Relaxed structures from a DFT study of interstitial Si at the C core of the basal 90° Shockley partial in SiC (P63mc)

They can include metastable forms and reference structures, such as a clean host or a free molecule. Learned potentials proposed many of the starting structures, and made any amorphous part.

The defect in the dipole's cell (C448Si449), relaxed in r2SCAN:
897
Lattice="19.5527 -20.1928 -1.5565 17.7566 20.1928 1.5522 0 0 12.3107" pbc="T T T"
C 5.43 -2.955 -0.057
C 17.566 -17.966 -0.019
Si 19.357 -17.344 -0.016
C 19.447 -15.451 -0.016
Si 15.934 -14.794 -0.014
Si 21.236 -14.825 -0.017
C 15.968 -12.905 -0.013
C 21.28 -12.923 -0.017
Si 14.204 -12.273 -0.011
Si 19.51 -12.289 -0.015
Si 24.851 -12.316 -0.022
C 14.206 -10.401 -0.01
C 19.522 -10.398 -0.012
C 24.865 -10.404 -0.016
Si 12.432 -9.787 -0.01
Si 17.744 -9.767 -0.01
Si 23.084 -9.759 -0.014
Si 28.431 -9.768 -0.017
C 12.419 -7.916 -0.013
C 17.726 -7.875 -0.008
C 23.078 -7.848 -0.01
C 28.44 -7.837 -0.01
Si 8.88 -7.314 -0.012
Si 14.181 -7.286 -0.008
Si 19.495 -7.243 -0.009
Si 24.859 -7.202 -0.01
Si 30.231 -7.211 -0.018
C 8.882 -5.442 -0.023
C 14.148 -5.412 -0.005
C 19.446 -5.354 -0.007
C 24.832 -5.289 -0.004
C 30.256 -5.293 -0.022
Si 10.651 -4.856 -0.007
Si 5.383 -4.825 -0.034
Si 15.893 -4.754 -0.005
Si 21.21 -4.708 -0.009
Si 32.074 -4.693 -0.014
Si 26.619 -4.621 0.03
C 10.666 -3.021 -0.005
C 15.808 -2.865 -0.002
C 21.1 -2.812 -0.011
C 32.153 -2.786 -0.019
Si 14.032 -2.264 -0.001
Si 3.725 -2.236 -0.023
Si 19.283 -2.199 -0.005
Si 24.647 -2.116 0.011
Si 30.367 -2.109 -0.031
C 13.877 -0.377 0.005
C 3.887 -0.339 -0.023
C 19.077 -0.314 -0.002
C 35.984 -0.306 -0.012
C 26.565 -2.686 0.09
Si 27.168 0.541 0.369
Si 9.616 0.25 0.906
Si 25.081 0.538 1.403
C 8.977 2.079 1.393
C 20.215 -17.982 1.527
Si 22.024 -17.365 1.529
C 22.111 -15.469 1.523
C 16.8 -15.432 1.524
Si 23.913 -14.856 1.516
Si 18.578 -14.809 1.522
C 13.323 -12.879 1.528
C 18.62 -12.913 1.524
C 23.95 -12.944 1.518
Si 16.855 -12.282 1.525
Si 22.176 -12.298 1.522
C 11.548 -10.403 1.53
C 16.861 -10.399 1.527
C 22.191 -10.397 1.525
C 27.539 -10.416 1.52
Si 9.772 -9.793 1.53
Si 15.087 -9.777 1.53
Si 20.41 -9.764 1.527
Si 25.76 -9.76 1.523
C 9.766 -7.924 1.522
C 15.069 -7.895 1.531
C 20.395 -7.864 1.53
C 25.762 -7.837 1.528
Si 11.539 -7.322 1.528
Si 16.831 -7.259 1.532
Si 22.171 -7.228 1.529
Si 27.548 -7.192 1.533
C 11.525 -5.466 1.528
C 6.257 -5.41 1.525
C 16.785 -5.375 1.535
C 22.125 -5.333 1.531
C 27.555 -5.272 1.545
Si 8.026 -4.792 1.495
Si 13.262 -4.792 1.532
Si 18.538 -4.728 1.533
Si 23.897 -4.678 1.533
Si 29.38 -4.659 1.531
C 2.868 -2.868 1.54
C 13.206 -2.907 1.535
C 8.044 -2.838 1.454
C 18.431 -2.835 1.535
C 23.783 -2.783 1.535
C 29.449 -2.761 1.531
Si 6.166 -2.421 1.522
Si 11.443 -2.319 1.525
Si 16.631 -2.219 1.543
Si 21.949 -2.175 1.533
Si 33.104 -2.175 1.524
C 11.265 -0.442 1.501
C 1.3 -0.32 1.544
C 21.704 -0.292 1.53
C 33.343 -0.282 1.497
Si 19.908 0.329 1.541
Si 35.141 0.335 1.519
Si 29.918 0.395 1.523
C 3.331 2.188 1.54
C 14.389 2.169 1.548
C 19.732 2.221 1.541
Si 10.76 2.75 1.515
Si 5.161 2.791 1.532
Si 16.16 2.817 1.544
Si 21.474 2.868 1.539
Si 31.85 2.895 1.541
C 5.239 4.691 1.53
C 10.689 4.651 1.525
C 16.071 4.709 1.541
C 21.399 4.753 1.545
C 31.916 4.782 1.542
Si 7.052 5.292 1.509
Si 12.471 5.308 1.536
Si 17.84 5.354 1.542
Si 28.424 5.464 1.548
C 7.075 7.218 1.526
C 12.443 7.22 1.538
C 17.798 7.25 1.543
C 23.12 7.29 1.55
C 28.424 7.329 1.545
Si 10.652 7.844 1.535
Si 16.012 7.866 1.542
Si 21.343 7.893 1.546
C 10.656 9.764 1.54
C 16.005 9.761 1.543
C 21.329 9.773 1.546
C 26.643 9.789 1.546
Si 14.226 10.398 1.542
Si 19.555 10.396 1.544
Si 24.869 10.399 1.546
C 14.246 12.305 1.545
C 19.566 12.286 1.545
C 24.868 12.273 1.544
Si 16.034 12.926 1.545
Si 21.339 12.898 1.543
C 16.086 14.821 1.547
C 21.371 14.776 1.542
Si 17.879 15.447 1.547
C 17.985 17.344 1.549
Si 16.236 17.992 1.547
Si 27.659 -2.094 1.606
Si 7.89 -0.767 1.598
C 6.171 -0.55 1.561
C 16.419 -0.334 1.559
Si 3.097 0.298 1.551
Si 14.597 0.276 1.585
C 30.077 2.29 1.557
C 24.911 2.39 1.551
Si 26.661 2.996 1.601
C 26.664 4.853 1.574
Si 23.149 5.41 1.552
Si 26.65 7.926 1.552
C 28.15 -0.239 1.737
C 8.886 -5.441 3.036
Si 24.688 -2.12 3.043
C 8.906 -0.575 2.988
C 24.418 -0.236 3
C 30.809 -0.25 3.013
Si 22.563 0.362 3.048
Si 32.55 0.361 3.049
Si 7.949 2.674 2.983
C 7.954 4.614 3.024
C 17.561 -17.965 3.061
Si 19.352 -17.34 3.063
C 19.444 -15.448 3.061
Si 15.944 -14.78 3.064
Si 21.234 -14.823 3.059
C 15.974 -12.896 3.065
C 21.278 -12.921 3.06
Si 14.207 -12.275 3.068
Si 19.508 -12.288 3.063
Si 24.853 -12.317 3.054
C 14.207 -10.403 3.069
C 19.52 -10.397 3.066
C 24.867 -10.404 3.061
Si 12.434 -9.792 3.068
Si 17.743 -9.768 3.068
Si 23.085 -9.76 3.063
Si 28.431 -9.766 3.062
C 12.422 -7.925 3.066
C 17.725 -7.876 3.07
C 23.079 -7.849 3.067
C 28.44 -7.836 3.072
Si 8.883 -7.316 3.052
Si 14.18 -7.285 3.069
Si 19.494 -7.244 3.069
Si 24.86 -7.203 3.067
Si 30.231 -7.21 3.073
C 14.144 -5.41 3.071
C 19.443 -5.355 3.072
C 24.834 -5.292 3.068
C 30.258 -5.293 3.082
Si 10.661 -4.857 3.066
Si 5.392 -4.824 3.091
Si 15.886 -4.748 3.074
Si 21.207 -4.71 3.07
Si 32.08 -4.7 3.072
Si 26.622 -4.623 3.074
C 5.453 -2.954 3.119
C 10.673 -3.004 3.076
C 15.788 -2.856 3.079
C 21.092 -2.817 3.07
C 32.172 -2.805 3.076
C 26.573 -2.69 3.077
Si 8.966 -2.367 3.106
Si 13.997 -2.25 3.089
Si 3.739 -2.24 3.1
Si 19.278 -2.2 3.074
Si 30.404 -2.113 3.068
C 13.704 -0.374 3.133
C 3.894 -0.345 3.127
C 19.063 -0.315 3.072
C 35.975 -0.304 3.071
Si 5.686 0.244 3.148
Si 0.473 0.32 3.09
Si 17.265 0.309 3.085
C 6.054 2.116 3.052
C 11.651 2.104 3.086
C 17.079 2.203 3.08
C 22.359 2.249 3.08
C 32.701 2.255 3.073
C 27.523 2.381 3.147
Si 13.451 2.766 3.087
Si 18.831 2.844 3.077
Si 24.073 2.934 3.101
Si 34.475 2.871 3.072
Si 29.272 3.002 3.091
C 13.376 4.67 3.078
C 18.745 4.731 3.08
C 24.032 4.807 3.101
C 29.296 4.855 3.082
Si 9.758 5.264 3.063
Si 15.157 5.328 3.08
Si 20.503 5.377 3.082
Si 31.066 5.44 3.08
Si 25.783 5.452 3.108
C 9.756 7.197 3.073
C 15.121 7.233 3.081
C 20.464 7.266 3.083
C 25.77 7.32 3.094
Si 7.976 7.854 3.067
Si 13.332 7.855 3.08
Si 18.683 7.878 3.082
Si 23.995 7.913 3.088
Si 29.308 7.925 3.084
C 13.33 9.762 3.081
C 18.67 9.765 3.082
C 23.985 9.782 3.084
Si 11.55 10.413 3.079
Si 16.896 10.397 3.082
Si 22.214 10.401 3.083
C 11.565 12.338 3.083
C 16.914 12.295 3.083
C 22.221 12.287 3.083
Si 13.361 12.947 3.082
Si 18.693 12.917 3.084
Si 23.996 12.894 3.081
C 13.404 14.848 3.083
C 18.743 14.808 3.086
Si 20.526 15.427 3.086
Si 15.212 15.464 3.085
C 15.314 17.363 3.085
Si 18.884 17.978 3.091
Si 11.778 0.198 3.169
Si 27.87 0.567 3.44
Si 8.414 0.211 4.474
Si 29.961 0.543 4.47
C 8.796 2.087 4.547
C 20.213 -17.977 4.6
Si 22.021 -17.355 4.602
C 22.11 -15.462 4.597
C 16.797 -15.433 4.602
Si 23.912 -14.851 4.59
Si 18.576 -14.808 4.601
C 13.32 -12.887 4.607
C 18.619 -12.912 4.602
C 23.95 -12.94 4.592
Si 16.854 -12.281 4.605
Si 22.175 -12.296 4.598
C 11.549 -10.404 4.608
C 16.86 -10.398 4.607
C 22.191 -10.396 4.602
C 27.537 -10.414 4.597
Si 9.773 -9.799 4.603
Si 15.086 -9.775 4.608
Si 20.41 -9.762 4.604
Si 25.76 -9.757 4.6
C 9.766 -7.933 4.592
C 15.067 -7.892 4.61
C 20.397 -7.862 4.607
C 25.76 -7.834 4.606
Si 11.538 -7.329 4.604
Si 16.829 -7.258 4.609
Si 22.173 -7.225 4.606
Si 27.543 -7.183 4.611
C 6.26 -5.461 4.611
C 11.524 -5.474 4.606
C 16.782 -5.373 4.612
C 22.132 -5.327 4.607
C 27.533 -5.247 4.624
Si 8.029 -4.869 4.597
Si 13.264 -4.802 4.615
Si 18.536 -4.728 4.611
Si 23.908 -4.67 4.605
Si 29.335 -4.608 4.607
C 8.074 -3.022 4.58
C 2.861 -2.868 4.632
C 13.212 -2.922 4.628
C 18.426 -2.835 4.612
C 23.817 -2.767 4.597
C 29.332 -2.633 4.603
Si 6.393 -2.287 4.623
Si 16.627 -2.218 4.617
Si 21.961 -2.173 4.601
Si 33.114 -2.176 4.606
C 1.317 -0.317 4.642
C 16.42 -0.333 4.62
C 21.706 -0.292 4.578
C 33.343 -0.283 4.604
Si 14.603 0.28 4.632
Si 19.907 0.329 4.599
Si 35.138 0.337 4.613
Si 25.122 0.389 4.599
C 3.35 2.19 4.63
C 14.403 2.174 4.619
C 19.728 2.221 4.614
C 24.959 2.288 4.632
C 30.134 2.393 4.619
Si 10.683 2.676 4.608
Si 5.193 2.777 4.621
Si 16.167 2.821 4.617
Si 21.468 2.868 4.616
Si 31.884 2.939 4.614
C 10.656 4.613 4.611
C 5.25 4.681 4.609
C 16.075 4.711 4.618
C 21.397 4.755 4.621
C 26.662 4.839 4.649
C 31.935 4.811 4.617
Si 7.063 5.282 4.585
Si 12.453 5.289 4.614
Si 17.843 5.356 4.619
Si 23.142 5.422 4.627
Si 28.424 5.453 4.631
C 7.078 7.213 4.601
C 12.435 7.21 4.616
C 17.8 7.251 4.62
C 23.116 7.298 4.626
C 28.425 7.322 4.625
Si 10.651 7.847 4.612
Si 16.013 7.867 4.619
Si 21.34 7.896 4.622
Si 26.651 7.923 4.629
C 10.656 9.767 4.616
C 16.005 9.763 4.62
C 21.328 9.774 4.621
C 26.644 9.785 4.621
Si 14.227 10.401 4.619
Si 19.555 10.397 4.621
Si 24.87 10.397 4.621
C 14.246 12.308 4.621
C 19.567 12.287 4.622
C 24.869 12.272 4.617
Si 16.034 12.928 4.622
Si 21.34 12.899 4.624
C 16.086 14.822 4.624
C 21.376 14.779 4.627
Si 17.879 15.449 4.626
C 17.985 17.347 4.631
Si 16.234 17.993 4.627
Si 11.447 -2.377 4.66
Si 27.38 -2.065 4.672
C 6.59 -0.391 4.667
Si 3.127 0.303 4.672
Si 26.667 2.978 4.675
C 26.895 -0.232 4.799
C 11.039 -0.553 4.877
C 9.499 -0.554 5.701
C 17.562 -17.964 6.135
Si 19.352 -17.338 6.136
C 19.445 -15.446 6.138
Si 15.934 -14.794 6.141
Si 21.233 -14.819 6.136
C 15.968 -12.905 6.143
C 21.279 -12.919 6.137
Si 14.205 -12.274 6.144
Si 19.509 -12.287 6.14
Si 24.849 -12.31 6.131
C 14.206 -10.402 6.146
C 19.521 -10.396 6.143
C 24.864 -10.399 6.138
Si 12.431 -9.791 6.149
Si 17.744 -9.766 6.145
Si 23.083 -9.757 6.141
Si 28.431 -9.765 6.137
C 12.418 -7.92 6.15
C 17.725 -7.875 6.147
C 23.078 -7.847 6.145
C 28.439 -7.836 6.145
Si 8.887 -7.353 6.137
Si 19.495 -7.243 6.146
Si 24.859 -7.201 6.145
Si 30.231 -7.21 6.137
C 8.897 -5.509 6.122
C 19.446 -5.353 6.147
C 30.255 -5.292 6.133
Si 5.405 -4.807 6.144
Si 21.21 -4.708 6.145
Si 32.073 -4.693 6.141
C 5.486 -2.92 6.141
C 21.099 -2.812 6.142
C 32.151 -2.786 6.135
Si 8.989 -2.382 6.055
Si 19.282 -2.198 6.147
Si 30.365 -2.109 6.124
C 19.076 -0.313 6.147
C 24.24 -0.261 6.103
C 35.984 -0.305 6.147
C 30.628 -0.216 6.076
Si 22.498 0.352 6.127
Si 32.479 0.372 6.12
C 11.699 2.117 6.145
Si 7.953 2.731 6.111
C 7.954 4.649 6.132
Si 9.76 5.28 6.144
Si 7.976 7.858 6.143
Si 14.178 -7.285 6.151
C 14.143 -5.409 6.156
C 24.832 -5.288 6.151
Si 10.656 -4.894 6.156
Si 15.888 -4.75 6.153
Si 26.619 -4.621 6.185
C 10.669 -3.066 6.175
C 15.797 -2.86 6.16
C 26.565 -2.685 6.245
Si 14.015 -2.254 6.168
Si 3.778 -2.236 6.165
Si 24.648 -2.116 6.166
C 13.812 -0.368 6.183
C 4.027 -0.344 6.215
Si 12.013 0.221 6.237
Si 0.468 0.324 6.164
Si 17.264 0.31 6.157
C 6.089 2.141 6.179
C 17.079 2.203 6.157
C 22.35 2.248 6.15
C 32.687 2.257 6.151
C 27.512 2.358 6.226
Si 13.474 2.79 6.151
Si 18.833 2.842 6.156
Si 24.067 2.938 6.154
Si 34.468 2.869 6.152
Si 29.264 2.951 6.174
C 13.386 4.685 6.154
C 18.746 4.731 6.158
C 24.029 4.809 6.159
C 29.29 4.824 6.168
Si 15.163 5.336 6.155
Si 20.504 5.376 6.16
Si 25.783 5.449 6.182
Si 31.06 5.428 6.159
C 9.758 7.207 6.15
C 15.125 7.238 6.157
C 20.465 7.266 6.161
C 25.77 7.318 6.17
Si 13.334 7.856 6.154
Si 18.684 7.879 6.16
Si 23.995 7.91 6.165
Si 29.309 7.925 6.162
C 13.332 9.761 6.156
C 18.671 9.766 6.16
C 23.985 9.779 6.16
Si 11.553 10.409 6.156
Si 16.896 10.397 6.159
Si 22.211 10.394 6.161
C 11.57 12.327 6.161
C 16.913 12.296 6.161
C 22.216 12.274 6.161
Si 13.364 12.944 6.162
Si 18.693 12.917 6.162
Si 23.991 12.868 6.163
C 13.409 14.844 6.165
C 18.742 14.807 6.165
Si 20.524 15.429 6.17
Si 15.214 15.463 6.164
C 15.319 17.361 6.166
Si 18.885 17.98 6.178
Si 5.909 0.245 6.258
Si 27.168 0.541 6.524
Si 9.455 0.213 7.434
Si 8.031 -4.876 7.64
C 8.069 -3.032 7.567
C 33.337 -0.281 7.65
Si 25.081 0.538 7.558
C 8.979 2.106 7.59
C 20.208 -17.977 7.675
Si 22.016 -17.353 7.673
C 22.107 -15.46 7.674
C 16.799 -15.432 7.679
Si 18.577 -14.807 7.677
Si 23.909 -14.847 7.667
C 13.324 -12.881 7.684
C 18.62 -12.912 7.679
C 23.949 -12.937 7.671
Si 16.855 -12.281 7.681
Si 22.174 -12.295 7.677
C 11.55 -10.407 7.688
C 16.861 -10.399 7.683
C 22.19 -10.395 7.68
C 27.538 -10.412 7.676
Si 9.774 -9.801 7.689
Si 15.086 -9.778 7.685
Si 20.409 -9.763 7.682
Si 25.759 -9.757 7.678
C 9.768 -7.937 7.684
C 15.069 -7.896 7.686
C 20.395 -7.864 7.684
C 25.761 -7.835 7.683
Si 11.536 -7.324 7.694
Si 16.831 -7.259 7.686
Si 22.17 -7.227 7.684
Si 27.547 -7.192 7.688
C 6.255 -5.453 7.68
C 11.52 -5.466 7.703
C 16.786 -5.375 7.689
C 22.125 -5.333 7.685
C 27.555 -5.271 7.7
Si 13.255 -4.789 7.695
Si 18.54 -4.728 7.687
Si 23.897 -4.677 7.688
Si 29.38 -4.659 7.686
C 2.873 -2.871 7.692
C 13.192 -2.9 7.707
C 18.435 -2.835 7.688
C 23.784 -2.782 7.689
C 29.449 -2.761 7.686
Si 6.369 -2.354 7.687
Si 11.422 -2.308 7.702
Si 16.638 -2.218 7.694
Si 21.95 -2.175 7.686
Si 33.1 -2.175 7.678
C 1.319 -0.317 7.696
C 16.432 -0.332 7.703
C 21.706 -0.292 7.683
Si 3.128 0.304 7.708
Si 14.621 0.286 7.723
Si 19.91 0.329 7.691
Si 35.132 0.337 7.67
Si 29.917 0.395 7.678
C 3.335 2.197 7.695
C 14.4 2.179 7.699
C 19.733 2.222 7.694
C 30.076 2.29 7.712
C 24.91 2.391 7.706
Si 5.168 2.798 7.689
Si 10.767 2.761 7.673
Si 16.167 2.823 7.696
Si 21.474 2.868 7.694
Si 31.85 2.895 7.696
C 5.24 4.699 7.684
C 10.693 4.663 7.685
C 16.075 4.714 7.695
C 21.4 4.754 7.7
C 31.916 4.781 7.697
C 26.664 4.852 7.729
Si 7.049 5.314 7.662
Si 12.474 5.315 7.692
Si 17.843 5.357 7.696
Si 23.149 5.409 7.707
Si 28.424 5.463 7.704
C 7.073 7.232 7.68
C 12.445 7.225 7.694
C 17.8 7.252 7.698
C 23.12 7.289 7.704
C 28.425 7.327 7.7
Si 10.654 7.85 7.691
Si 16.014 7.869 7.697
Si 21.343 7.891 7.701
Si 26.652 7.923 7.707
C 10.656 9.768 7.695
C 16.005 9.763 7.698
C 21.329 9.769 7.7
C 26.646 9.785 7.7
Si 14.227 10.399 7.697
Si 19.557 10.397 7.699
Si 24.868 10.388 7.701
C 14.246 12.305 7.7
C 19.569 12.288 7.7
C 24.868 12.254 7.699
Si 16.034 12.926 7.701
Si 21.344 12.901 7.7
C 16.085 14.821 7.703
C 21.385 14.783 7.701
Si 17.878 15.447 7.704
C 17.983 17.343 7.71
Si 16.236 17.993 7.705
Si 27.658 -2.094 7.761
C 11.215 -0.419 7.777
Si 26.661 2.996 7.756
C 6.739 -0.518 7.891
C 28.149 -0.239 7.892
C 8.262 -0.515 8.629
Si 8.812 -2.337 9.092
Si 7.934 2.733 9.124
C 17.56 -17.965 9.215
Si 19.351 -17.341 9.216
C 19.444 -15.448 9.217
Si 15.944 -14.781 9.22
Si 21.233 -14.822 9.215
C 15.974 -12.897 9.221
C 21.279 -12.921 9.216
Si 14.207 -12.276 9.224
Si 19.508 -12.288 9.219
Si 24.851 -12.314 9.21
C 14.207 -10.403 9.225
C 19.521 -10.397 9.221
C 24.866 -10.402 9.217
Si 12.433 -9.791 9.227
Si 17.743 -9.768 9.223
Si 23.084 -9.759 9.219
Si 28.431 -9.765 9.218
C 12.422 -7.923 9.228
C 17.726 -7.877 9.225
C 23.078 -7.848 9.222
C 28.439 -7.836 9.228
Si 8.883 -7.327 9.218
Si 14.181 -7.287 9.224
Si 19.495 -7.244 9.224
Si 24.86 -7.203 9.222
Si 30.231 -7.21 9.229
C 8.879 -5.466 9.205
C 14.148 -5.412 9.225
C 19.446 -5.355 9.226
C 24.834 -5.292 9.223
C 30.257 -5.293 9.238
Si 5.403 -4.813 9.224
Si 10.624 -4.825 9.219
Si 15.891 -4.75 9.228
Si 21.209 -4.71 9.225
Si 32.079 -4.7 9.227
Si 26.622 -4.623 9.23
C 5.484 -2.935 9.23
C 10.582 -2.934 9.225
C 15.803 -2.858 9.232
C 21.095 -2.817 9.224
C 32.171 -2.805 9.231
C 26.573 -2.69 9.233
Si 3.766 -2.246 9.228
Si 14.021 -2.249 9.239
Si 19.284 -2.2 9.227
Si 24.688 -2.12 9.199
Si 30.403 -2.113 9.223
C 3.949 -0.348 9.247
C 19.072 -0.316 9.223
C 35.964 -0.303 9.216
C 24.417 -0.236 9.155
C 30.807 -0.25 9.168
Si 0.456 0.324 9.225
Si 17.28 0.311 9.232
Si 22.562 0.362 9.203
Si 32.548 0.361 9.204
C 6.054 2.135 9.21
C 11.69 2.123 9.234
C 17.084 2.205 9.233
C 22.358 2.249 9.235
C 32.7 2.255 9.229
Si 13.473 2.788 9.24
Si 18.835 2.845 9.232
Si 34.473 2.872 9.227
Si 29.272 3.002 9.247
C 7.947 4.651 9.178
C 13.387 4.684 9.233
C 18.747 4.733 9.235
C 29.297 4.854 9.238
Si 9.758 5.278 9.217
Si 15.164 5.336 9.236
Si 20.505 5.377 9.238
Si 31.067 5.438 9.236
C 9.756 7.206 9.228
C 15.125 7.239 9.236
C 20.465 7.266 9.239
C 25.771 7.319 9.25
Si 7.975 7.86 9.223
Si 13.333 7.857 9.235
Si 18.684 7.879 9.237
Si 23.995 7.909 9.244
Si 29.31 7.922 9.241
C 13.33 9.764 9.237
C 18.671 9.766 9.238
C 23.984 9.776 9.24
Si 11.55 10.414 9.235
Si 16.896 10.397 9.237
Si 22.211 10.394 9.239
C 11.564 12.339 9.239
C 16.914 12.296 9.239
C 22.216 12.274 9.238
Si 13.361 12.947 9.238
Si 18.695 12.917 9.239
Si 23.989 12.872 9.235
C 13.402 14.847 9.238
C 18.745 14.806 9.241
Si 20.529 15.428 9.24
Si 15.209 15.464 9.24
C 15.308 17.362 9.239
Si 18.892 17.979 9.244
C 13.789 -0.364 9.274
Si 5.755 0.243 9.276
Si 11.945 0.224 9.31
C 27.522 2.381 9.303
Si 24.072 2.934 9.256
C 24.032 4.807 9.257
Si 25.783 5.451 9.264
Si 27.87 0.567 9.597
Si 8.357 0.237 10.41
Si 29.961 0.542 10.626
Si 23.911 -14.851 10.746
C 23.949 -12.941 10.749
Si 8.023 -4.83 10.739
C 8.058 -2.961 10.697
C 21.706 -0.293 10.734
C 8.78 2.101 10.651
Si 10.694 2.678 10.743
Si 7.055 5.293 10.74
C 20.212 -17.981 10.753
Si 22.018 -17.361 10.752
C 22.109 -15.466 10.752
C 16.798 -15.435 10.758
Si 18.577 -14.81 10.758
C 13.32 -12.886 10.763
C 18.62 -12.914 10.758
Si 16.855 -12.282 10.761
Si 22.175 -12.297 10.754
C 11.547 -10.403 10.764
C 16.861 -10.399 10.763
C 22.191 -10.397 10.758
C 27.537 -10.417 10.754
Si 9.772 -9.792 10.766
Si 15.087 -9.776 10.763
Si 20.41 -9.763 10.76
Si 25.76 -9.759 10.756
C 9.764 -7.921 10.762
C 15.07 -7.894 10.764
C 20.397 -7.862 10.762
C 25.76 -7.834 10.762
Si 11.534 -7.312 10.757
Si 16.832 -7.259 10.764
Si 22.173 -7.225 10.762
Si 27.543 -7.183 10.767
C 6.261 -5.452 10.756
C 11.515 -5.446 10.753
C 16.787 -5.376 10.766
C 22.132 -5.328 10.763
C 27.533 -5.248 10.779
Si 13.268 -4.804 10.764
Si 18.54 -4.729 10.765
Si 23.908 -4.67 10.761
Si 29.335 -4.608 10.763
C 2.852 -2.873 10.755
C 13.225 -2.932 10.766
C 18.436 -2.837 10.767
C 23.817 -2.767 10.753
C 29.332 -2.633 10.759
Si 11.472 -2.365 10.766
Si 6.362 -2.288 10.762
Si 16.643 -2.22 10.77
Si 21.961 -2.173 10.757
Si 33.114 -2.176 10.761
Si 27.38 -2.065 10.828
C 6.579 -0.396 10.833
C 1.288 -0.318 10.76
C 16.456 -0.334 10.771
C 33.342 -0.283 10.758
Si 3.08 0.308 10.761
Si 14.663 0.286 10.778
Si 19.907 0.328 10.756
Si 35.137 0.336 10.765
Si 25.121 0.388 10.755
C 3.333 2.195 10.765
C 14.418 2.178 10.774
C 19.728 2.221 10.771
C 24.958 2.288 10.788
C 30.134 2.393 10.776
Si 5.173 2.793 10.76
Si 16.177 2.826 10.773
Si 21.467 2.868 10.772
Si 31.884 2.938 10.771
Si 26.667 2.978 10.831
C 10.656 4.614 10.761
C 5.242 4.692 10.759
C 16.08 4.715 10.773
C 21.397 4.755 10.777
C 26.661 4.839 10.805
C 31.936 4.81 10.773
Si 12.455 5.291 10.768
Si 17.846 5.358 10.774
Si 23.142 5.422 10.784
Si 28.424 5.452 10.787
C 7.076 7.219 10.758
C 12.435 7.211 10.771
C 17.802 7.253 10.776
C 23.116 7.297 10.783
C 28.425 7.321 10.781
Si 10.65 7.848 10.768
Si 16.015 7.869 10.775
Si 21.34 7.894 10.779
Si 26.652 7.923 10.787
C 10.655 9.767 10.773
C 16.006 9.764 10.775
C 21.327 9.771 10.778
C 26.645 9.785 10.781
Si 14.227 10.401 10.775
Si 19.555 10.397 10.777
Si 24.87 10.392 10.778
C 14.246 12.308 10.776
C 19.568 12.287 10.778
C 24.869 12.262 10.774
Si 16.034 12.927 10.777
Si 21.343 12.899 10.777
C 16.084 14.821 10.778
C 21.382 14.78 10.777
Si 17.876 15.448 10.777
C 17.978 17.345 10.776
Si 16.229 17.993 10.776
C 11.204 -0.525 10.867
C 26.894 -0.232 10.954
C 9.732 -0.483 11.416
Si 9.037 -2.23 12.099
C 30.63 -0.216 12.232
Si 7.929 2.707 12.237
C 24.239 -0.261 12.259
Si 12.111 0.207 12.317
Si 0.466 0.32 12.309
Si 5.687 0.26 12.303
Si 17.267 0.309 12.322
Si 22.497 0.352 12.284
Si 32.482 0.371 12.277
C 6.046 2.134 12.313
C 11.7 2.103 12.287
C 17.079 2.202 12.317
C 22.349 2.248 12.307
C 32.689 2.256 12.308
Si 13.479 2.788 12.303
Si 18.833 2.841 12.314
Si 24.067 2.938 12.31
Si 34.471 2.867 12.309
Si 29.264 2.951 12.33
C 7.945 4.633 12.278
C 13.386 4.682 12.307
C 18.746 4.73 12.314
C 24.029 4.808 12.315
C 29.29 4.824 12.324
Si 9.754 5.269 12.296
Si 15.164 5.335 12.31
Si 20.504 5.376 12.317
Si 25.782 5.449 12.338
Si 31.059 5.428 12.314
C 9.755 7.2 12.304
C 15.124 7.237 12.312
C 20.465 7.266 12.318
C 25.77 7.318 12.326
Si 7.975 7.855 12.301
Si 13.333 7.854 12.31
Si 18.683 7.878 12.316
Si 23.995 7.912 12.322
Si 29.308 7.926 12.317
C 13.332 9.76 12.312
C 18.671 9.765 12.316
C 23.985 9.781 12.319
Si 11.553 10.408 12.312
Si 16.895 10.396 12.315
Si 22.211 10.396 12.316
C 11.57 12.327 12.317
C 16.912 12.295 12.316
C 22.218 12.277 12.316
Si 13.363 12.944 12.318
Si 18.692 12.916 12.316
Si 23.993 12.875 12.311
C 13.409 14.844 12.32
C 18.739 14.805 12.316
Si 20.52 15.425 12.312
Si 15.214 15.463 12.318
C 15.319 17.361 12.32
Si 18.876 17.979 12.312
C 27.512 2.358 12.382
